Relaxed structures from a DFT study of S substituting for Al at the coincidence interface of Al3Sc(111) with Si-terminated 3C-SiC(111)

They can include metastable forms and reference structures, such as a clean host or a free molecule. Learned potentials proposed many of the starting structures, and made any amorphous part.

A periodic cell (Al80SSc27), relaxed in r2SCAN:
108
Lattice="12.2598 0 0 0 12.2598 0 0 0 12.2598" pbc="T T T"
Sc 12.245 0.07 0.049
Sc 12.244 3.996 0.05
S 0.497 2.043 2.021
Al 4.092 2.033 2.011
Al 8.123 2.032 2.01
Al 2.135 4.109 2.01
Al 6.109 4.074 2.011
Al 10.133 4.097 2.011
Al 4.092 6.134 2.011
Al 8.166 6.122 2.012
Al 12.237 6.097 2.011
Al 2.032 8.162 2.011
Al 6.12 8.163 2.011
Al 10.201 8.163 2.011
Al 4.09 10.191 2.01
Al 8.165 10.205 2.011
Al 12.237 10.232 2.011
Al 2.135 12.215 2.011
Al 10.132 12.232 2.011
Al 6.108 12.251 2.009
Sc 12.245 0.071 3.974
Sc 12.244 3.993 3.971
Sc 12.249 8.164 4.045
Al 2.136 2.032 4.088
Al 6.108 2.033 4.052
Al 10.13 2.033 4.076
Sc 4.083 4.085 4.064
Sc 8.137 4.082 4.061
Al 2.023 6.11 4.062
Al 6.121 6.126 4.058
Al 10.204 6.11 4.056
Sc 4.074 8.162 4.059
Sc 8.163 8.165 4.054
Al 2.024 10.214 4.062
Al 6.119 10.199 4.059
Al 10.205 10.217 4.058
Sc 4.081 12.241 4.064
Sc 8.136 12.243 4.061
Al 4.093 2.033 6.112
Al 8.163 2.033 6.1
Al 12.24 2.033 6.076
Al 2.022 4.082 6.088
Al 6.12 4.08 6.104
Al 10.204 4.079 6.087
Al 4.07 6.124 6.103
Al 8.167 6.121 6.099
Al 12.245 6.104 6.082
Al 2.024 8.163 6.097
Al 6.119 8.163 6.102
Al 10.212 8.162 6.092
Al 4.07 10.201 6.103
Al 8.165 10.204 6.099
Al 12.246 10.221 6.084
Al 2.023 12.242 6.09
Al 6.119 12.246 6.104
Al 10.205 12.248 6.089
Al 2.03 2.033 8.141
Al 6.12 2.033 8.141
Al 10.201 2.033 8.14
Sc 4.075 4.081 8.139
Sc 8.162 4.077 8.141
Sc 12.249 4.067 8.141
Al 2.022 6.119 8.141
Al 6.12 6.124 8.141
Al 10.212 6.115 8.141
Sc 4.067 8.162 8.14
Sc 8.174 8.163 8.141
Sc 12.244 8.163 8.141
Al 2.023 10.207 8.142
Al 6.118 10.202 8.14
Al 10.212 10.211 8.141
Sc 4.074 12.245 8.14
Sc 8.162 12.249 8.141
Sc 12.249 12.258 8.141
Al 4.09 2.033 10.169
Al 8.164 2.033 10.183
Al 12.242 2.033 10.209
Al 2.023 4.083 10.191
Al 6.119 4.081 10.177
Al 10.205 4.081 10.195
Al 4.07 6.125 10.178
Al 8.167 6.12 10.182
Al 12.246 6.104 10.198
Al 2.024 8.163 10.185
Al 6.117 8.162 10.18
Al 10.212 8.162 10.19
Al 4.07 10.201 10.178
Al 8.165 10.206 10.182
Al 12.246 10.221 10.199
Al 2.024 12.242 10.191
Al 6.118 12.245 10.177
Al 10.206 12.246 10.195
Al 2.135 2.034 12.191
Al 6.109 2.032 12.228
Al 10.131 2.034 12.211
Sc 4.082 4.085 12.219
Sc 8.137 4.082 12.221
Al 2.023 6.11 12.22
Al 6.119 6.125 12.223
Al 10.205 6.111 12.225
Sc 4.073 8.161 12.222
Sc 8.162 8.164 12.227
Sc 12.249 8.163 12.237
Al 2.023 10.214 12.219
Al 6.117 10.2 12.223
Al 10.205 10.217 12.224
Sc 4.08 12.241 12.218
Sc 8.135 12.244 12.22

A periodic cell (Al71C52SSc24Si52), relaxed in r2SCAN with the first 42 atoms held:
200
Lattice="11.5584 0 0 -5.7792 10.0099 0 -5.7792 3.3366 24.418" pbc="T T T"
Si -1.353 5.386 20.948
Si -3.546 7.731 20.938
Si -0.467 8.432 20.938
Si -5.741 10.021 20.948
Si -2.613 10.748 20.938
Si 0.468 11.504 20.948
Si 0.934 3.042 20.951
Si 4.047 3.822 20.981
Si -4.425 4.646 20.951
Si 1.764 6.127 20.981
Si -6.657 6.952 20.981
Si 2.645 9.213 20.951
Si -7.988 12.307 20.989
C -3.136 5.917 21.523
C -0.034 6.62 21.521
C -5.331 8.262 21.521
C -2.209 8.97 21.458
C 0.899 9.693 21.523
C -4.389 11.3 21.523
C -1.26 12.028 21.521
C -0.912 3.6 21.637
C 2.263 4.311 21.634
C -6.189 5.163 21.634
C 3.079 7.427 21.634
C -7.508 10.533 21.637
C -9.764 12.778 21.637
Sc -5.177 3.928 23.545
Al -2.055 3.921 23.535
Sc 0.688 4.052 23.545
Al -0.542 6.639 23.52
Al -5.061 8.692 23.52
Sc -7.916 8.92 23.545
Al -6.658 11.362 23.535
Al -9.471 11.628 23.535
Al -1.023 11.58 23.52
Al 3.391 4.073 23.639
Al -6.547 6.259 23.639
Al -3.393 6.317 23.55
Al 2.309 6.569 23.639
Al 0.681 9.271 23.55
Al -3.914 11.323 23.55
Sc -2.209 8.97 23.655
Al -0.732 6.448 1.439
Al -0.719 1.425 1.519
Al 2.169 1.421 1.459
Al 5.06 1.497 1.451
Al 7.878 1.48 1.517
Sc 0.753 3.891 1.455
Al -2.157 4.014 1.512
Al 3.649 3.977 1.52
Sc 6.531 4.056 1.461
Al 2.127 6.435 1.516
Al -3.602 6.525 1.451
Al 5.013 6.527 1.515
Al -5.106 8.992 1.453
Sc -2.184 8.982 1.491
Al 0.651 8.993 1.453
Sc 3.499 8.985 1.462
Al 0.74 2.295 3.833
Sc 3.63 2.306 3.824
Sc 9.393 2.317 3.803
Al -0.71 4.815 3.83
Al 2.19 4.813 3.847
Al 7.952 4.835 3.83
Al -2.166 7.328 3.837
Sc 0.712 7.325 3.803
Sc 6.507 7.339 3.825
Al -0.712 9.834 3.847
Al 6.507 2.329 3.855
Al 5.062 4.838 3.86
Al 3.603 7.325 3.862
Al -3.612 9.827 3.853
Al 2.156 9.829 3.851
Al 5.048 9.822 3.858
Al -0.695 3.174 6.147
Al 2.207 3.166 6.191
Al 5.092 3.155 6.228
Al 7.964 3.159 6.171
Sc -2.18 5.691 6.168
Al 0.741 5.673 6.168
Al 6.503 5.669 6.214
Al -3.602 8.182 6.22
Al -0.699 8.164 6.198
Al 2.195 8.165 6.208
Al 5.079 8.18 6.224
Sc -5.011 10.686 6.244
Al -2.126 10.658 6.219
Sc 0.753 10.653 6.248
Al 3.645 10.675 6.185
Sc 3.632 5.664 6.259
Al -2.134 4.016 8.394
Sc 0.765 4.045 8.495
Al -0.695 6.504 8.455
Al 2.276 1.536 8.628
Al 5.143 1.463 8.638
Al 8.027 1.491 8.559
Al -0.636 1.581 8.555
Al 3.675 3.981 8.618
Sc 6.551 3.969 8.588
Al -3.651 6.523 8.627
Al 2.18 6.498 8.606
Al 5.086 6.518 8.622
Sc -2.12 8.975 8.595
Al 0.794 8.978 8.645
Sc 3.7 9.033 8.576
Al -5.007 9.055 8.624
Sc -2.038 2.595 10.755
Al 0.891 2.459 10.948
Al 2.269 4.857 10.908
Al 4.969 4.893 10.948
Sc 0.595 7.132 10.928
Al 3.593 7.311 10.947
Al -6.417 10.08 10.942
Al 6.7 2.213 10.957
Al -3.886 4.881 11.049
Al -2.391 7.386 10.967
Sc -5.161 7.515 11.046
Al -0.603 9.688 10.968
Al 2.341 9.819 11.004
Al -3.548 10.001 10.954
Sc 3.873 2.281 11.079
S -1.354 5.224 11.433
Si -2.26 2.264 13.421
Si 0.843 3.009 13.434
Si 3.978 3.867 13.433
Si 1.772 6.114 13.408
Si 4.848 6.888 13.421
Si -3.493 7.629 13.437
Si -0.461 8.511 13.415
Si 2.627 9.245 13.447
Si -5.838 9.96 13.433
Si -2.757 10.706 13.42
Si 0.421 11.57 13.436
Si -4.422 4.591 13.474
Si -1.345 5.331 13.613
C 4.384 2.031 13.979
C 2.195 4.329 14.05
C -0.014 6.663 14.021
C 3.083 7.418 14.049
C -5.326 8.151 13.989
C 7.526 2.801 14.117
C -0.898 3.562 14.115
C 5.324 5.113 14.065
C -3.096 5.865 14.137
C -2.234 8.958 14.068
C 0.858 9.767 14.072
C -7.587 10.48 14.106
C -4.5 11.231 14.073
Si -5.333 8.169 15.933
Si -1.369 12.044 15.928
Si -4.018 2.793 15.981
Si -0.899 3.559 15.987
Si 2.204 4.344 15.952
Si 5.319 5.105 15.963
Si -3.118 5.873 16.004
Si 0.004 6.669 15.954
Si 3.108 7.419 15.95
Si -2.229 8.962 15.957
Si 0.879 9.752 15.96
Si -7.568 10.495 15.972
Si -4.474 11.258 15.959
C 2.645 2.547 16.548
C -4.012 9.464 16.544
C -0.903 10.256 16.543
C 5.75 3.306 16.56
C -2.68 4.073 16.591
C 0.437 4.868 16.567
C 3.544 5.623 16.564
C -4.904 6.384 16.569
C -1.777 7.169 16.561
C 1.336 7.944 16.554
C -7.104 8.691 16.555
C 2.22 11.011 16.583
C -6.236 11.783 16.583
Si -3.998 9.48 18.443
Si -0.887 10.248 18.442
Si 2.67 2.549 18.453
Si 5.77 3.302 18.458
Si -2.671 4.077 18.472
Si 0.436 4.871 18.462
Si 3.555 5.627 18.466
Si -4.897 6.4 18.465
Si -1.779 7.171 18.452
Si 1.337 7.936 18.456
Si -7.094 8.707 18.455
Si 2.231 11.016 18.466
Si -6.226 11.791 18.467
C -3.565 7.681 19.037
C -0.434 8.447 19.035
C -2.66 10.771 19.032
C 0.883 3.08 19.064
C 4.005 3.836 19.079
C -4.457 4.583 19.066
C -1.349 5.365 19.056
C 1.783 6.138 19.079
C -6.673 6.912 19.082
C 2.694 9.22 19.063
C -5.772 10.01 19.053
C 0.462 11.519 19.053
C -7.998 12.299 19.093

A periodic cell (Al71C52SSc24Si52), relaxed in r2SCAN with the first 42 atoms held:
200
Lattice="11.5584 0 0 -5.7792 10.0099 0 -5.7792 3.3366 24.418" pbc="T T T"
Si -1.353 5.386 20.948
Si -3.546 7.731 20.938
Si -0.467 8.432 20.938
Si -5.741 10.021 20.948
Si -2.613 10.748 20.938
Si 0.468 11.504 20.948
Si 0.934 3.042 20.951
Si 4.047 3.822 20.981
Si -4.425 4.646 20.951
Si 1.764 6.127 20.981
Si -6.657 6.952 20.981
Si 2.645 9.213 20.951
Si -7.988 12.307 20.989
C -3.136 5.917 21.523
C -0.034 6.62 21.521
C -5.331 8.262 21.521
C -2.209 8.97 21.458
C 0.899 9.693 21.523
C -4.389 11.3 21.523
C -1.26 12.028 21.521
C -0.912 3.6 21.637
C 2.263 4.311 21.634
C -6.189 5.163 21.634
C 3.079 7.427 21.634
C -7.508 10.533 21.637
C -9.764 12.778 21.637
Sc -5.177 3.928 23.545
Al -2.055 3.921 23.535
Sc 0.688 4.052 23.545
Al -0.542 6.639 23.52
Al -5.061 8.692 23.52
Sc -7.916 8.92 23.545
Al -6.658 11.362 23.535
Al -9.471 11.628 23.535
Al -1.023 11.58 23.52
Al 3.391 4.073 23.639
Al -6.547 6.259 23.639
Al -3.393 6.317 23.55
Al 2.309 6.569 23.639
Al 0.681 9.271 23.55
Al -3.914 11.323 23.55
Sc -2.209 8.97 23.655
Al -5.124 8.964 1.446
Al -0.74 1.403 1.517
Al 2.151 1.399 1.454
Al 5.047 1.468 1.452
Al 7.859 1.452 1.521
Sc 0.731 3.871 1.466
Al 3.627 3.945 1.515
Al -2.175 3.989 1.522
Sc 6.514 4.028 1.463
Al -0.753 6.421 1.45
Al 2.104 6.408 1.52
Al -3.613 6.491 1.458
Al 4.993 6.494 1.518
Sc -2.203 8.955 1.492
Al 0.634 8.964 1.461
Sc 3.482 8.957 1.463
Al 0.699 2.252 3.842
Sc 3.591 2.256 3.819
Sc 9.363 2.265 3.817
Al 7.924 4.779 3.846
Al -2.197 7.26 3.848
Sc 0.676 7.264 3.821
Sc 6.473 7.284 3.813
Al -3.647 9.773 3.838
Al -0.742 9.78 3.843
Al 2.116 9.776 3.842
Al 5.012 9.767 3.844
Al 6.475 2.282 3.857
Al -0.745 4.759 3.862
Al 2.145 4.759 3.866
Al 5.028 4.78 3.862
Al 3.564 7.264 3.863
Al -0.741 3.089 6.2
Al 2.127 3.095 6.214
Al 5.024 3.079 6.221
Al 7.917 3.079 6.187
Sc -2.207 5.595 6.244
Al 0.689 5.59 6.239
Al 6.462 5.575 6.21
Al -3.641 8.084 6.198
Al -0.746 8.088 6.2
Al 2.14 8.085 6.207
Al 5.032 8.082 6.205
Sc -5.061 10.576 6.191
Al -2.188 10.606 6.205
Sc 0.694 10.582 6.237
Al 3.595 10.596 6.185
Sc 3.576 5.583 6.265
Al -0.697 1.389 8.492
Al 7.953 1.388 8.549
Al -2.198 3.908 8.535
Sc -2.182 8.924 8.532
Al 2.16 1.403 8.57
Al 5.043 1.396 8.611
Al 3.558 3.899 8.628
Sc 6.46 3.866 8.576
Al -3.659 6.405 8.62
Al 2.118 6.43 8.615
Al 5.035 6.402 8.606
Al -0.754 6.452 8.585
Al -5.06 8.908 8.56
Al 0.721 8.911 8.62
Sc 3.63 8.915 8.554
Sc 0.661 3.92 8.664
Sc -2.027 2.275 10.76
Al -1.038 4.996 10.939
Al -2.305 7.348 10.941
Al -0.682 9.728 10.937
Al -6.421 9.802 10.894
Al -3.583 9.797 10.909
Al 6.574 2.131 10.969
Sc 3.568 2.266 10.97
Al -3.757 4.649 11
Al 4.976 4.72 10.954
Al 2.201 4.967 10.992
Sc -5.111 7.281 10.956
Sc 0.655 7.262 10.994
Al 3.666 7.301 10.968
Al 2.282 9.755 10.98
S 0.918 2.925 11.387
Si -2.232 2.309 13.427
Si 4.015 3.864 13.43
Si -4.401 4.633 13.448
Si -1.287 5.381 13.448
Si 1.802 6.158 13.438
Si 4.877 6.929 13.417
Si -3.491 7.676 13.415
Si -0.439 8.556 13.419
Si 2.646 9.276 13.448
Si -5.842 10.014 13.414
Si -2.725 10.747 13.404
Si 0.456 11.602 13.451
Si 0.873 3.083 13.582
C 4.422 2.051 14.016
C 0.023 6.715 14.016
C -5.315 8.205 13.999
C 7.56 2.849 14.111
C -0.865 3.602 14.113
C 2.229 4.36 14.071
C 5.343 5.141 14.054
C -3.06 5.902 14.074
C 3.114 7.449 14.058
C -2.22 8.992 14.051
C 0.882 9.804 14.078
C -7.574 10.512 14.114
C -4.482 11.287 14.057
Si 0.021 6.699 15.942
Si -5.319 8.199 15.93
Si -2.214 8.986 15.947
Si -1.346 12.061 15.942
Si -3.995 2.825 15.976
Si -0.885 3.6 15.985
Si 2.233 4.374 15.975
Si 5.341 5.127 15.956
Si -3.086 5.898 15.961
Si 3.129 7.447 15.958
Si 0.898 9.776 15.964
Si -7.553 10.519 15.976
Si -4.458 11.282 15.962
C -4.879 6.405 16.549
C -1.761 7.192 16.546
C -3.996 9.49 16.54
C -0.887 10.271 16.548
C 2.662 2.569 16.556
C 5.771 3.329 16.562
C -2.66 4.104 16.581
C 0.456 4.897 16.566
C 3.567 5.647 16.57
C 1.354 7.968 16.556
C -7.089 8.715 16.563
C 2.235 11.039 16.583
C -6.221 11.81 16.581
Si -1.771 7.184 18.443
Si -3.988 9.495 18.441
Si -0.877 10.257 18.444
Si 2.679 2.562 18.458
Si 5.782 3.316 18.459
Si -2.66 4.096 18.466
Si 0.446 4.888 18.462
Si 3.569 5.642 18.47
Si -4.882 6.413 18.453
Si 1.347 7.95 18.457
Si -7.084 8.721 18.458
Si 2.241 11.032 18.466
Si -6.217 11.807 18.466
C -3.556 7.694 19.031
C -0.426 8.455 19.034
C -2.652 10.782 19.034
C 0.89 3.094 19.064
C 4.015 3.847 19.08
C -4.447 4.596 19.063
C -1.341 5.379 19.054
C 1.793 6.15 19.081
C -6.66 6.923 19.08
C 2.702 9.232 19.064
C -5.763 10.023 19.053
C 0.47 11.53 19.054
C -7.991 12.314 19.091

A periodic cell (Al71C52SSc24Si52), relaxed in r2SCAN with the first 42 atoms held:
200
Lattice="11.5584 0 0 -5.7792 10.0099 0 -5.7792 3.3366 24.418" pbc="T T T"
Si -1.353 5.386 20.948
Si -3.546 7.731 20.938
Si -0.467 8.432 20.938
Si -5.741 10.021 20.948
Si -2.613 10.748 20.938
Si 0.468 11.504 20.948
Si 0.934 3.042 20.951
Si 4.047 3.822 20.981
Si -4.425 4.646 20.951
Si 1.764 6.127 20.981
Si -6.657 6.952 20.981
Si 2.645 9.213 20.951
Si -7.988 12.307 20.989
C -3.136 5.917 21.523
C -0.034 6.62 21.521
C -5.331 8.262 21.521
C -2.209 8.97 21.458
C 0.899 9.693 21.523
C -4.389 11.3 21.523
C -1.26 12.028 21.521
C -0.912 3.6 21.637
C 2.263 4.311 21.634
C -6.189 5.163 21.634
C 3.079 7.427 21.634
C -7.508 10.533 21.637
C -9.764 12.778 21.637
Sc -5.177 3.928 23.545
Al -2.055 3.921 23.535
Sc 0.688 4.052 23.545
Al -0.542 6.639 23.52
Al -5.061 8.692 23.52
Sc -7.916 8.92 23.545
Al -6.658 11.362 23.535
Al -9.471 11.628 23.535
Al -1.023 11.58 23.52
Al 3.391 4.073 23.639
Al -6.547 6.259 23.639
Al -3.393 6.317 23.55
Al 2.309 6.569 23.639
Al 0.681 9.271 23.55
Al -3.914 11.323 23.55
Sc -2.209 8.97 23.655
Al -0.724 6.423 1.449
Al -0.712 1.405 1.52
Al 2.178 1.398 1.458
Al 5.072 1.468 1.457
Al 7.885 1.455 1.525
Sc 0.761 3.869 1.464
Al 3.655 3.946 1.516
Al -2.147 3.99 1.521
Sc 6.54 4.031 1.464
Al 2.131 6.411 1.524
Al -3.589 6.495 1.456
Al 5.021 6.5 1.515
Al -5.098 8.969 1.45
Sc -2.177 8.954 1.497
Al 0.659 8.968 1.463
Sc 3.507 8.96 1.465
Al 0.752 2.251 3.843
Sc 3.646 2.256 3.829
Sc 9.412 2.27 3.82
Al 7.979 4.787 3.843
Sc 0.726 7.27 3.829
Sc 6.524 7.289 3.817
Al 5.068 9.775 3.849
Al 6.526 2.279 3.858
Al -0.689 4.76 3.857
Al 2.197 4.759 3.859
Al 5.084 4.782 3.858
Al -2.146 7.266 3.851
Al 3.616 7.274 3.858
Al -3.595 9.779 3.852
Al -0.696 9.78 3.854
Al 2.17 9.78 3.852
Al -0.661 3.098 6.191
Al 2.215 3.097 6.206
Al 5.115 3.089 6.228
Al 7.988 3.092 6.195
Sc -2.12 5.603 6.231
Al 0.773 5.597 6.234
Sc 3.658 5.596 6.237
Al 6.548 5.581 6.211
Al -3.568 8.088 6.222
Al -0.671 8.088 6.222
Al 2.219 8.083 6.224
Al 5.11 8.112 6.19
Sc -4.978 10.599 6.237
Al -2.108 10.612 6.232
Sc 0.769 10.58 6.247
Al 3.674 10.588 6.185
Al -0.591 1.429 8.523
Al 8.052 1.359 8.511
Al -2.102 3.922 8.529
Al 3.657 3.894 8.538
Al 5.154 6.458 8.503
Al 5.148 1.389 8.643
Sc 6.573 3.862 8.616
Sc 0.803 3.955 8.602
Al -3.545 6.406 8.617
Al -0.667 6.413 8.621
Al 2.264 6.408 8.639
Al -4.939 8.926 8.619
Sc -2.094 8.921 8.562
Al 0.819 8.876 8.643
Sc 3.751 8.915 8.579
Al 2.278 1.449 8.664
S 5.093 4.886 10.451
Sc -2.029 2.198 10.72
Al 6.745 1.966 10.95
Al -2.187 7.226 10.934
Al -6.256 9.831 10.929
Al 0.841 2.366 11.012
Al -3.528 4.614 11.027
Al -0.776 4.746 10.966
Sc 0.774 7.144 11.006
Sc -5.031 7.155 10.971
Al 3.699 7.258 10.993
Al -0.608 9.63 10.966
Al 2.35 9.663 10.974
Al -3.465 9.845 10.973
Sc 3.895 2.331 11.082
Al 2.289 4.764 11.132
Si -2.276 2.331 13.413
Si 3.889 3.898 13.423
Si -4.435 4.65 13.419
Si 4.828 6.944 13.416
Si -3.528 7.681 13.423
Si -0.463 8.541 13.426
Si -2.759 10.738 13.422
Si 0.408 11.615 13.432
Si 0.838 3.047 13.469
Si -1.312 5.378 13.457
Si 1.773 6.147 13.477
Si 2.616 9.267 13.463
Si -5.854 10.001 13.451
C 4.366 2.06 13.985
C 5.291 5.14 13.999
C -0.008 6.713 14.028
C -5.351 8.197 14.022
C 7.514 2.861 14.091
C -0.908 3.596 14.103
C 2.157 4.362 14.116
C -3.09 5.906 14.076
C 3.077 7.455 14.084
C -2.243 8.983 14.057
C 0.85 9.809 14.071
C -7.605 10.521 14.098
C -4.504 11.259 14.08
Si 5.309 5.126 15.923
Si -5.343 8.196 15.941
Si -1.378 12.066 15.926
Si -4.025 2.832 15.961
Si -0.908 3.598 15.976
Si 2.188 4.368 15.987
Si -3.11 5.897 15.963
Si -0.005 6.695 15.954
Si 3.102 7.448 15.971
Si -2.237 8.982 15.953
Si 0.873 9.779 15.961
Si -7.578 10.527 15.969
Si -4.48 11.28 15.966
C 5.742 3.331 16.545
C -4.906 6.399 16.545
C -4.016 9.485 16.55
C -0.91 10.276 16.542
C 2.638 2.566 16.56
C -2.686 4.103 16.578
C 0.423 4.896 16.579
C 3.543 5.646 16.568
C -1.784 7.19 16.553
C 1.329 7.971 16.562
C -7.113 8.721 16.566
C 2.211 11.045 16.575
C -6.243 11.811 16.579
Si 5.765 3.318 18.449
Si -4.899 6.409 18.449
Si -1.786 7.183 18.447
Si -4 9.492 18.444
Si -0.891 10.26 18.441
Si 2.667 2.56 18.459
Si -2.676 4.095 18.463
Si 0.427 4.887 18.467
Si 3.557 5.641 18.467
Si 1.331 7.952 18.459
Si -7.098 8.726 18.459
Si 2.227 11.035 18.461
Si -6.231 11.808 18.464
C -3.57 7.69 19.034
C -0.44 8.457 19.035
C -2.663 10.781 19.036
C 0.879 3.093 19.066
C 4.003 3.847 19.08
C -4.46 4.594 19.062
C -1.356 5.378 19.058
C 1.781 6.15 19.081
C -6.673 6.924 19.08
C 2.689 9.236 19.065
C -5.774 10.024 19.055
C 0.458 11.533 19.05
C -8.002 12.314 19.09

A periodic cell (Al71C52SSc24Si52), relaxed in r2SCAN with the first 42 atoms held:
200
Lattice="11.5584 0 0 -5.7792 10.0099 0 -5.7792 3.3366 24.418" pbc="T T T"
Si -1.353 5.386 20.948
Si -3.546 7.731 20.938
Si -0.467 8.432 20.938
Si -5.741 10.021 20.948
Si -2.613 10.748 20.938
Si 0.468 11.504 20.948
Si 0.934 3.042 20.951
Si 4.047 3.822 20.981
Si -4.425 4.646 20.951
Si 1.764 6.127 20.981
Si -6.657 6.952 20.981
Si 2.645 9.213 20.951
Si -7.988 12.307 20.989
C -3.136 5.917 21.523
C -0.034 6.62 21.521
C -5.331 8.262 21.521
C -2.209 8.97 21.458
C 0.899 9.693 21.523
C -4.389 11.3 21.523
C -1.26 12.028 21.521
C -0.912 3.6 21.637
C 2.263 4.311 21.634
C -6.189 5.163 21.634
C 3.079 7.427 21.634
C -7.508 10.533 21.637
C -9.764 12.778 21.637
Sc -5.177 3.928 23.545
Al -2.055 3.921 23.535
Sc 0.688 4.052 23.545
Al -0.542 6.639 23.52
Al -5.061 8.692 23.52
Sc -7.916 8.92 23.545
Al -6.658 11.362 23.535
Al -9.471 11.628 23.535
Al -1.023 11.58 23.52
Al 3.391 4.073 23.639
Al -6.547 6.259 23.639
Al -3.393 6.317 23.55
Al 2.309 6.569 23.639
Al 0.681 9.271 23.55
Al -3.914 11.323 23.55
Sc -2.209 8.97 23.655
Al 5 1.493 1.449
Al -5.17 8.986 1.448
Al -0.792 1.428 1.519
Al 2.105 1.423 1.458
Al 7.815 1.475 1.52
Sc 0.683 3.895 1.467
Al -2.22 4.018 1.526
Al 3.582 3.977 1.522
Sc 6.47 4.055 1.468
Al -0.802 6.449 1.459
Al 2.055 6.431 1.515
Al -3.662 6.52 1.463
Al 4.948 6.521 1.524
Sc -2.25 8.98 1.495
Al 0.584 8.987 1.459
Sc 3.434 8.978 1.462
Al 0.609 2.307 3.839
Sc 3.505 2.303 3.822
Sc 9.266 2.317 3.819
Sc 0.587 7.317 3.831
Sc 6.385 7.337 3.831
Al -3.734 9.823 3.849
Al 2.024 9.82 3.849
Al 4.916 9.817 3.845
Al 6.381 2.325 3.86
Al -0.838 4.815 3.863
Al 2.06 4.813 3.859
Al 4.94 4.833 3.872
Al 7.835 4.837 3.85
Al -2.289 7.319 3.859
Al 3.476 7.312 3.861
Al -0.839 9.825 3.853
Al 4.884 3.144 6.239
Al -0.896 3.174 6.187
Al 2.004 3.186 6.183
Al 7.771 3.154 6.198
Sc -2.345 5.686 6.246
Al 0.558 5.676 6.228
Al 6.334 5.673 6.238
Al -3.775 8.18 6.234
Al -0.902 8.167 6.242
Al 2.007 8.155 6.229
Al 4.888 8.165 6.204
Sc 0.548 10.64 6.249
Sc -5.217 10.679 6.196
Al -2.332 10.653 6.219
Al 3.449 10.665 6.186
Sc 3.453 5.664 6.269
Al 7.744 1.448 8.541
Al -0.913 1.527 8.515
Al 1.945 1.581 8.486
Al -2.397 4.018 8.524
Al -5.288 9.037 8.519
Al 4.86 1.457 8.628
Sc 0.506 4.04 8.562
Al 3.415 3.994 8.628
Sc 6.278 3.953 8.592
Al -0.929 6.523 8.623
Al 1.993 6.515 8.641
Sc 3.475 9.014 8.568
Al -3.839 6.52 8.665
Al 4.88 6.504 8.666
Sc -2.397 9.036 8.659
Al 0.55 8.966 8.667
S -4.055 10.05 10.52
Sc -2.432 2.351 10.734
Sc 3.319 2.185 10.949
Al -1.12 4.866 10.921
Al 2.005 4.88 10.933
Al 6.282 2.188 10.966
Al 0.368 2.545 10.971
Al -3.959 4.808 10.988
Al 4.78 4.76 10.994
Al -2.411 7.261 10.98
Al 3.477 7.319 10.982
Al 2.085 9.753 11.015
Al -6.678 10.028 10.964
Sc 0.488 7.246 11.068
Sc -5.217 7.579 11.073
Al -0.862 9.744 11.103
Si -2.146 2.278 13.42
Si 0.955 3.006 13.429
Si 4.08 3.806 13.446
Si -1.234 5.341 13.444
Si 1.859 6.112 13.423
Si 4.915 6.861 13.431
Si -3.413 7.638 13.418
Si -5.781 9.962 13.411
Si -2.544 10.755 13.407
Si -4.34 4.597 13.458
Si -0.378 8.531 13.458
Si 2.696 9.251 13.452
Si 0.521 11.59 13.492
C 2.291 4.32 14.046
C 0.083 6.677 13.998
C -5.259 8.148 13.956
C -4.388 11.217 14.018
C 4.523 2.04 14.107
C 7.632 2.822 14.118
C -0.797 3.562 14.09
C 5.401 5.096 14.067
C -3.002 5.87 14.076
C 3.161 7.415 14.054
C -2.154 8.963 14.065
C 0.942 9.782 14.101
C -7.508 10.485 14.109
Si 0.064 6.669 15.937
Si -5.276 8.168 15.916
Si -4.399 11.252 15.928
Si -3.943 2.805 15.985
Si -0.829 3.571 15.963
Si 2.271 4.341 15.953
Si 5.384 5.099 15.965
Si -3.04 5.872 15.961
Si 3.167 7.418 15.957
Si -2.17 8.964 15.954
Si 0.943 9.756 15.981
Si -7.504 10.499 15.97
Si -1.283 12.048 15.981
C -4.838 6.384 16.547
C -1.718 7.168 16.546
C -3.958 9.462 16.533
C 2.703 2.546 16.556
C 5.825 3.316 16.589
C -2.611 4.083 16.58
C 0.497 4.873 16.556
C 3.603 5.622 16.567
C 1.392 7.943 16.557
C -7.049 8.691 16.552
C -0.844 10.249 16.567
C 2.282 11.018 16.59
C -6.169 11.787 16.564
Si -1.745 7.17 18.443
Si -3.966 9.481 18.436
Si 2.7 2.549 18.454
Si 5.814 3.308 18.471
Si -2.63 4.084 18.464
Si 0.471 4.873 18.455
Si 3.591 5.627 18.467
Si -4.856 6.402 18.452
Si 1.37 7.934 18.458
Si -7.059 8.707 18.453
Si -0.853 10.242 18.453
Si 2.268 11.02 18.469
Si -6.188 11.794 18.455
C -3.535 7.683 19.031
C -0.405 8.442 19.039
C -2.634 10.771 19.034
C 0.91 3.083 19.064
C 4.035 3.836 19.082
C -4.42 4.589 19.068
C -1.318 5.368 19.055
C 1.812 6.138 19.081
C -6.641 6.912 19.078
C 2.723 9.22 19.064
C -5.744 10.011 19.05
C 0.493 11.52 19.06
C -7.966 12.303 19.09
